Relaxed structures from a DFT study of Ta((CH3)3CN)(NH) adsorbed on N-terminated ε-TaN(10-11)

They can include metastable forms and reference structures, such as a clean host or a free molecule. Learned potentials proposed many of the starting structures, and made any amorphous part.

A slab (C4H10N50Ta49), relaxed in rev-vdW-DF2 with the first 56 atoms held:
113
Lattice="10.7408 0 0 0 10.4199 0 0 0 27.5" pbc="T T F"
N 3.712 1.023 6
N 9.083 3.628 6
N 3.712 6.233 6
N 9.083 8.838 6
Ta 5.541 0 6.553
Ta 0.17 2.605 6.553
Ta 5.541 5.21 6.553
Ta 0.17 7.815 6.553
Ta 2.224 0 6.961
N 7.594 0.559 6.961
Ta 7.594 2.605 6.961
N 2.224 3.164 6.961
Ta 2.224 5.21 6.961
N 7.594 5.769 6.961
Ta 7.594 7.815 6.961
N 2.224 8.374 6.961
Ta 9.648 0 7.369
Ta 4.277 2.605 7.369
Ta 9.648 5.21 7.369
Ta 4.277 7.815 7.369
N 0.735 1.023 7.922
N 6.106 3.628 7.922
N 0.735 6.233 7.922
N 6.106 8.838 7.922
N 5.292 1.023 8.447
N 10.662 3.628 8.447
N 5.292 6.233 8.447
N 10.662 8.838 8.447
Ta 7.12 0 9
Ta 1.75 2.605 9
Ta 7.12 5.21 9
Ta 1.75 7.815 9
Ta 3.803 0 9.408
N 9.174 0.559 9.408
Ta 9.174 2.605 9.408
N 3.803 3.164 9.408
Ta 3.803 5.21 9.408
N 9.174 5.769 9.408
Ta 9.174 7.815 9.408
N 3.803 8.374 9.408
Ta 0.486 0 9.816
Ta 5.857 2.605 9.816
Ta 0.486 5.21 9.816
Ta 5.857 7.815 9.816
N 2.315 1.023 10.369
N 7.685 3.628 10.369
N 2.315 6.233 10.369
N 7.685 8.838 10.369
N 6.872 1.023 10.894
N 1.501 3.628 10.894
N 6.872 6.233 10.894
N 1.501 8.838 10.894
Ta 8.7 0 11.447
Ta 3.33 2.605 11.447
Ta 8.7 5.21 11.447
Ta 3.33 7.815 11.447
N 0.005 0.553 11.846
Ta 0.008 2.597 11.858
N 5.379 3.165 11.851
Ta 5.391 5.202 11.859
N 0.02 5.749 11.865
Ta 0.029 7.79 11.851
N 5.388 8.367 11.852
Ta 5.397 10.411 11.864
Ta 7.443 2.587 12.281
Ta 2.079 5.218 12.274
Ta 7.45 7.814 12.26
Ta 2.059 10.411 12.265
N 3.881 1.011 12.783
N 9.257 3.628 12.808
N 3.904 6.232 12.801
N 9.29 8.829 12.785
N 8.427 6.214 13.316
N 3.054 8.822 13.336
N 8.433 0.99 13.379
N 3.014 3.602 13.363
Ta 4.875 2.591 13.882
Ta 10.357 5.188 13.939
Ta 4.98 7.832 13.924
Ta 10.355 10.398 13.921
Ta 1.462 2.557 14.248
N 1.628 0.54 14.342
N 6.912 3.203 14.289
Ta 6.9 5.255 14.281
N 1.646 5.8 14.329
Ta 1.514 7.811 14.276
N 7.037 8.387 14.318
Ta 6.887 10.386 14.268
Ta 3.727 0.017 14.594
Ta 9.107 7.833 14.591
Ta 3.718 5.252 14.66
Ta 9.035 2.583 14.786
N 5.418 6.24 15.13
N 0.036 3.557 15.158
N 0.01 8.774 15.17
N 5.409 0.99 15.341
N 4.591 3.649 15.805
Ta 6.435 2.521 16.17
H 3.822 3.167 16.306
N 8.379 2.527 16.703
H 8.939 5.133 17.426
H 10.399 4.156 17.649
H 6.64 4.168 17.918
C 8.562 3.081 18.05
C 9.401 4.36 18.06
H 10.203 1.757 18.528
H 6.519 2.45 18.59
C 7.131 3.388 18.552
H 8.606 1.088 18.933
C 9.211 2.007 18.931
H 9.502 4.75 19.086
H 7.088 3.79 19.575
H 9.327 2.364 19.967

A slab (C4H10N50Ta49), relaxed in rev-vdW-DF2 with the first 56 atoms held:
113
Lattice="10.7408 0 0 0 10.4199 0 0 0 27.5" pbc="T T F"
N 3.712 1.023 6
N 9.083 3.628 6
N 3.712 6.233 6
N 9.083 8.838 6
Ta 5.541 0 6.553
Ta 0.17 2.605 6.553
Ta 5.541 5.21 6.553
Ta 0.17 7.815 6.553
Ta 2.224 0 6.961
N 7.594 0.559 6.961
Ta 7.594 2.605 6.961
N 2.224 3.164 6.961
Ta 2.224 5.21 6.961
N 7.594 5.769 6.961
Ta 7.594 7.815 6.961
N 2.224 8.374 6.961
Ta 9.648 0 7.369
Ta 4.277 2.605 7.369
Ta 9.648 5.21 7.369
Ta 4.277 7.815 7.369
N 0.735 1.023 7.922
N 6.106 3.628 7.922
N 0.735 6.233 7.922
N 6.106 8.838 7.922
N 5.292 1.023 8.447
N 10.662 3.628 8.447
N 5.292 6.233 8.447
N 10.662 8.838 8.447
Ta 7.12 0 9
Ta 1.75 2.605 9
Ta 7.12 5.21 9
Ta 1.75 7.815 9
Ta 3.803 0 9.408
N 9.174 0.559 9.408
Ta 9.174 2.605 9.408
N 3.803 3.164 9.408
Ta 3.803 5.21 9.408
N 9.174 5.769 9.408
Ta 9.174 7.815 9.408
N 3.803 8.374 9.408
Ta 0.486 0 9.816
Ta 5.857 2.605 9.816
Ta 0.486 5.21 9.816
Ta 5.857 7.815 9.816
N 2.315 1.023 10.369
N 7.685 3.628 10.369
N 2.315 6.233 10.369
N 7.685 8.838 10.369
N 6.872 1.023 10.894
N 1.501 3.628 10.894
N 6.872 6.233 10.894
N 1.501 8.838 10.894
Ta 8.7 0 11.447
Ta 3.33 2.605 11.447
Ta 8.7 5.21 11.447
Ta 3.33 7.815 11.447
N 0.005 5.763 11.846
N 0.02 0.539 11.865
Ta 0.029 2.58 11.851
N 5.388 3.157 11.852
Ta 5.397 5.201 11.864
Ta 0.008 7.807 11.859
N 5.379 8.375 11.851
Ta 5.391 10.412 11.859
Ta 2.079 0.008 12.274
Ta 7.45 2.604 12.26
Ta 2.058 5.201 12.265
Ta 7.443 7.797 12.281
N 3.905 1.022 12.801
N 9.29 3.619 12.785
N 3.881 6.22 12.783
N 9.257 8.838 12.808
N 8.427 1.004 13.316
N 3.054 3.612 13.336
N 8.432 6.201 13.378
N 3.014 8.812 13.363
Ta 4.979 2.622 13.924
Ta 10.355 5.189 13.921
Ta 4.875 7.801 13.882
Ta 10.357 10.398 13.939
Ta 1.462 7.767 14.248
Ta 6.9 0.046 14.281
N 1.646 0.59 14.329
Ta 1.514 2.601 14.276
N 7.037 3.177 14.318
Ta 6.887 5.176 14.268
N 1.628 5.75 14.342
N 6.912 8.413 14.291
Ta 9.107 2.623 14.591
Ta 3.727 5.227 14.594
Ta 3.718 0.042 14.66
Ta 9.034 7.794 14.786
N 5.418 1.03 15.13
N 0.01 3.564 15.17
N 0.036 8.767 15.158
N 5.408 6.198 15.341
N 4.592 8.857 15.805
Ta 6.435 7.728 16.17
H 3.823 8.379 16.309
N 8.379 7.744 16.703
H 8.882 10.359 17.428
H 10.368 9.419 17.632
H 6.617 9.343 17.944
C 8.562 8.297 18.05
C 9.37 9.597 18.055
H 10.242 7.015 18.507
H 6.539 7.62 18.606
C 7.131 8.57 18.569
H 8.667 6.302 18.925
C 9.248 7.237 18.921
H 9.473 9.986 19.08
H 7.09 8.968 19.594
H 9.364 7.592 19.957

A slab (C4H10N50Ta49), relaxed in rev-vdW-DF2 with the first 56 atoms held:
113
Lattice="10.7408 0 0 0 10.4199 0 0 0 27.5" pbc="T T F"
N 3.712 1.023 6
N 9.083 3.628 6
N 3.712 6.233 6
N 9.083 8.838 6
Ta 5.541 0 6.553
Ta 0.17 2.605 6.553
Ta 5.541 5.21 6.553
Ta 0.17 7.815 6.553
Ta 2.224 0 6.961
N 7.594 0.559 6.961
Ta 7.594 2.605 6.961
N 2.224 3.164 6.961
Ta 2.224 5.21 6.961
N 7.594 5.769 6.961
Ta 7.594 7.815 6.961
N 2.224 8.374 6.961
Ta 9.648 0 7.369
Ta 4.277 2.605 7.369
Ta 9.648 5.21 7.369
Ta 4.277 7.815 7.369
N 0.735 1.023 7.922
N 6.106 3.628 7.922
N 0.735 6.233 7.922
N 6.106 8.838 7.922
N 5.292 1.023 8.447
N 10.662 3.628 8.447
N 5.292 6.233 8.447
N 10.662 8.838 8.447
Ta 7.12 0 9
Ta 1.75 2.605 9
Ta 7.12 5.21 9
Ta 1.75 7.815 9
Ta 3.803 0 9.408
N 9.174 0.559 9.408
Ta 9.174 2.605 9.408
N 3.803 3.164 9.408
Ta 3.803 5.21 9.408
N 9.174 5.769 9.408
Ta 9.174 7.815 9.408
N 3.803 8.374 9.408
Ta 0.486 0 9.816
Ta 5.857 2.605 9.816
Ta 0.486 5.21 9.816
Ta 5.857 7.815 9.816
N 2.315 1.023 10.369
N 7.685 3.628 10.369
N 2.315 6.233 10.369
N 7.685 8.838 10.369
N 6.872 1.023 10.894
N 1.501 3.628 10.894
N 6.872 6.233 10.894
N 1.501 8.838 10.894
Ta 8.7 0 11.447
Ta 3.33 2.605 11.447
Ta 8.7 5.21 11.447
Ta 3.33 7.815 11.447
N 0.002 5.759 11.845
N 5.393 8.377 11.824
N 0.019 0.547 11.864
Ta 0.023 2.584 11.85
N 5.386 3.158 11.855
Ta 5.399 5.199 11.867
Ta 0.014 7.806 11.856
Ta 5.383 10.416 11.852
Ta 2.073 0.007 12.277
Ta 7.441 2.603 12.265
Ta 2.057 5.198 12.265
Ta 7.45 7.807 12.272
N 3.898 1.023 12.813
N 9.277 3.619 12.788
N 3.877 6.222 12.78
N 9.271 8.85 12.792
N 8.413 0.998 13.336
N 3.05 3.614 13.346
N 3.03 8.818 13.349
N 8.427 6.19 13.386
Ta 4.908 7.84 13.833
Ta 4.977 2.63 13.93
Ta 10.357 5.193 13.918
Ta 10.358 10.406 13.94
Ta 1.476 7.771 14.246
Ta 6.865 0.01 14.277
N 1.635 0.589 14.317
Ta 1.502 2.599 14.274
N 7.011 3.193 14.319
Ta 6.872 5.186 14.301
N 1.626 5.757 14.339
N 6.969 8.393 14.268
Ta 9.101 2.625 14.593
Ta 3.718 5.266 14.591
Ta 3.743 0.007 14.651
Ta 9.078 7.785 14.741
N 5.404 1.025 15.124
N 0.006 3.571 15.165
N 0.022 8.763 15.16
N 5.373 6.271 15.288
Ta 6.245 7.883 16.267
N 8.16 7.16 16.447
H 2.914 9.342 16.526
H 4.008 0.365 17.002
H 8.621 6.8 17.287
C 3.315 9.99 17.35
N 5.189 8.435 17.639
H 2.443 0.059 17.813
H 2.739 7.38 17.974
C 4.089 9.053 18.321
C 3.123 7.966 18.824
H 5.3 0.248 19.136
H 2.268 8.407 19.361
H 3.654 7.282 19.501
C 4.606 9.897 19.5
H 3.779 10.386 20.037
H 5.149 9.25 20.203

A slab (C4H10N50Ta49), relaxed in rev-vdW-DF2 with the first 56 atoms held:
113
Lattice="10.7408 0 0 0 10.4199 0 0 0 27.5" pbc="T T F"
N 3.712 1.023 6
N 9.083 3.628 6
N 3.712 6.233 6
N 9.083 8.838 6
Ta 5.541 0 6.553
Ta 0.17 2.605 6.553
Ta 5.541 5.21 6.553
Ta 0.17 7.815 6.553
Ta 2.224 0 6.961
N 7.594 0.559 6.961
Ta 7.594 2.605 6.961
N 2.224 3.164 6.961
Ta 2.224 5.21 6.961
N 7.594 5.769 6.961
Ta 7.594 7.815 6.961
N 2.224 8.374 6.961
Ta 9.648 0 7.369
Ta 4.277 2.605 7.369
Ta 9.648 5.21 7.369
Ta 4.277 7.815 7.369
N 0.735 1.023 7.922
N 6.106 3.628 7.922
N 0.735 6.233 7.922
N 6.106 8.838 7.922
N 5.292 1.023 8.447
N 10.662 3.628 8.447
N 5.292 6.233 8.447
N 10.662 8.838 8.447
Ta 7.12 0 9
Ta 1.75 2.605 9
Ta 7.12 5.21 9
Ta 1.75 7.815 9
Ta 3.803 0 9.408
N 9.174 0.559 9.408
Ta 9.174 2.605 9.408
N 3.803 3.164 9.408
Ta 3.803 5.21 9.408
N 9.174 5.769 9.408
Ta 9.174 7.815 9.408
N 3.803 8.374 9.408
Ta 0.486 0 9.816
Ta 5.857 2.605 9.816
Ta 0.486 5.21 9.816
Ta 5.857 7.815 9.816
N 2.315 1.023 10.369
N 7.685 3.628 10.369
N 2.315 6.233 10.369
N 7.685 8.838 10.369
N 6.872 1.023 10.894
N 1.501 3.628 10.894
N 6.872 6.233 10.894
N 1.501 8.838 10.894
Ta 8.7 0 11.447
Ta 3.33 2.605 11.447
Ta 8.7 5.21 11.447
Ta 3.33 7.815 11.447
Ta 5.392 5.199 11.85
N 0.019 5.787 11.806
Ta 5.39 10.408 11.847
N 0.011 0.56 11.867
Ta 0.016 2.602 11.87
N 5.379 3.16 11.853
Ta 0.01 7.822 11.856
N 5.391 8.366 11.864
Ta 2.065 0.004 12.266
Ta 7.443 2.599 12.26
Ta 2.075 5.199 12.255
Ta 7.462 7.828 12.28
N 3.898 1.018 12.789
N 9.26 3.622 12.82
N 3.914 6.229 12.793
N 9.266 8.852 12.819
N 8.414 6.209 13.331
N 3.048 8.821 13.331
N 8.42 0.993 13.383
N 3.021 3.581 13.356
Ta 10.351 5.239 13.835
Ta 4.952 2.622 13.918
Ta 4.989 7.83 13.941
Ta 10.359 10.404 13.942
N 6.949 3.182 14.245
N 1.626 0.623 14.314
Ta 1.426 2.636 14.297
Ta 6.893 5.184 14.316
N 1.642 5.791 14.287
Ta 1.515 7.798 14.257
N 7.001 8.416 14.302
Ta 6.835 10.41 14.258
Ta 3.716 0.029 14.593
Ta 3.732 5.236 14.595
Ta 8.99 2.61 14.708
Ta 9.114 7.692 14.755
N 5.354 0.984 15.161
N 5.376 6.171 15.161
N 0.033 8.762 15.151
N 10.705 3.75 15.293
Ta 9.384 4.904 16.433
N 8.669 6.812 16.539
N 8.451 3.211 16.658
H 7.547 2.946 17.06
H 6.084 7.549 17.11
H 7.087 9.024 17.173
C 6.85 8.081 17.691
C 8.112 7.229 17.848
H 9.495 8.906 17.968
H 6.969 5.388 18.166
C 7.778 5.958 18.649
C 9.198 8.039 18.575
H 10.096 7.425 18.748
H 6.441 8.332 18.682
H 8.673 5.3 18.763
H 8.823 8.398 19.547
H 7.468 6.193 19.679

A slab (C4H10N50Ta49), relaxed in rev-vdW-DF2 with the first 56 atoms held:
113
Lattice="10.7408 0 0 0 10.4199 0 0 0 27.5" pbc="T T F"
N 3.712 1.023 6
N 9.083 3.628 6
N 3.712 6.233 6
N 9.083 8.838 6
Ta 5.541 0 6.553
Ta 0.17 2.605 6.553
Ta 5.541 5.21 6.553
Ta 0.17 7.815 6.553
Ta 2.224 0 6.961
N 7.594 0.559 6.961
Ta 7.594 2.605 6.961
N 2.224 3.164 6.961
Ta 2.224 5.21 6.961
N 7.594 5.769 6.961
Ta 7.594 7.815 6.961
N 2.224 8.374 6.961
Ta 9.648 0 7.369
Ta 4.277 2.605 7.369
Ta 9.648 5.21 7.369
Ta 4.277 7.815 7.369
N 0.735 1.023 7.922
N 6.106 3.628 7.922
N 0.735 6.233 7.922
N 6.106 8.838 7.922
N 5.292 1.023 8.447
N 10.662 3.628 8.447
N 5.292 6.233 8.447
N 10.662 8.838 8.447
Ta 7.12 0 9
Ta 1.75 2.605 9
Ta 7.12 5.21 9
Ta 1.75 7.815 9
Ta 3.803 0 9.408
N 9.174 0.559 9.408
Ta 9.174 2.605 9.408
N 3.803 3.164 9.408
Ta 3.803 5.21 9.408
N 9.174 5.769 9.408
Ta 9.174 7.815 9.408
N 3.803 8.374 9.408
Ta 0.486 0 9.816
Ta 5.857 2.605 9.816
Ta 0.486 5.21 9.816
Ta 5.857 7.815 9.816
N 2.315 1.023 10.369
N 7.685 3.628 10.369
N 2.315 6.233 10.369
N 7.685 8.838 10.369
N 6.872 1.023 10.894
N 1.501 3.628 10.894
N 6.872 6.233 10.894
N 1.501 8.838 10.894
Ta 8.7 0 11.447
Ta 3.33 2.605 11.447
Ta 8.7 5.21 11.447
Ta 3.33 7.815 11.447
N 5.377 3.157 11.845
Ta 5.398 10.395 11.849
N 0.018 0.554 11.853
Ta 0.025 2.599 11.864
Ta 5.378 5.202 11.855
N 0.007 5.767 11.855
Ta 0.02 7.805 11.858
N 5.391 8.354 11.867
Ta 2.079 0.001 12.261
Ta 7.43 2.598 12.265
Ta 2.072 5.193 12.272
Ta 7.446 7.821 12.275
N 3.92 1.012 12.785
N 9.254 3.618 12.79
N 3.887 6.231 12.809
N 9.275 8.836 12.808
N 8.426 1.01 13.33
N 3.049 8.818 13.322
N 3.066 3.599 13.358
N 8.38 6.207 13.361
Ta 10.349 0.024 13.928
Ta 4.983 2.588 13.92
Ta 10.226 5.198 13.899
Ta 4.983 7.793 13.943
Ta 6.822 5.17 14.236
N 1.667 0.582 14.318
Ta 1.531 2.584 14.273
N 7.001 3.153 14.343
N 1.546 5.804 14.279
Ta 1.514 7.862 14.278
N 7.001 8.404 14.315
Ta 6.885 10.418 14.273
Ta 3.735 0.022 14.595
Ta 9.097 2.61 14.594
Ta 9.087 7.862 14.658
Ta 3.663 5.173 14.766
N 0.049 8.86 15.135
N 5.383 0.958 15.167
N 5.399 6.171 15.161
N 0.039 3.579 15.326
N 10.007 6.216 15.827
Ta 1.101 5.12 16.15
N 3 5.274 16.727
H 7.928 7.755 16.725
H 7.435 5.311 16.798
H 8.724 4.11 17.139
C 9.394 6.195 17.2
C 8.333 5.106 17.404
H 3.486 5.881 17.395
H 9.504 8.38 17.392
C 8.76 7.572 17.452
H 0.632 6.656 18.069
H 0.138 4.887 18.247
C 10.525 5.955 18.227
H 8.252 7.628 18.428
H 8.009 5.076 18.458
H 10.18 6.111 19.261
